Relaxed structures: SrPbF6

In SrPbF6, every Sr atom was replaced by Mg or Zn. Each began in the structure of SrPbF6, and the atoms and the lattice relaxed within its symmetry.

MgPbF6 (R-3), unstable to distortion according to a learned potential, relaxed in r2SCAN (our DFT code):
{"group": "R-3", "cell": {"a": 6.654, "c": 7.263}, "sites": [["F", "18f", 0.0601, 0.8032, 0.6917], ["Mg", "3a", 0, 0, 0], ["Pb", "3b", 0, 0, 0.5]]}

MgPbF6 (R-3), unstable to distortion according to a learned potential, relaxed in PBEsol (VASP):
{"group": "R-3", "cell": {"a": 6.643, "c": 7.268}, "sites": [["F", "18f", 0.0598, 0.8022, 0.6938], ["Mg", "3a", 0, 0, 0], ["Pb", "3b", 0, 0, 0.5]]}

ZnPbF6 (R-3), unstable to distortion according to a learned potential, relaxed in r2SCAN (our DFT code) (doubtful: two programs disagree under PBEsol):
{"group": "R-3", "cell": {"a": 6.587, "c": 7.315}, "sites": [["F", "18f", 0.062, 0.8011, 0.69], ["Pb", "3b", 0, 0, 0.5], ["Zn", "3a", 0, 0, 0]]}

ZnPbF6 (R-3), unstable to distortion according to a learned potential, relaxed in PBEsol (VASP) (doubtful: two programs disagree under PBEsol):
{"group": "R-3", "cell": {"a": 6.581, "c": 7.346}, "sites": [["F", "18f", 0.0619, 0.7998, 0.6911], ["Pb", "3b", 0, 0, 0.5], ["Zn", "3a", 0, 0, 0]]}
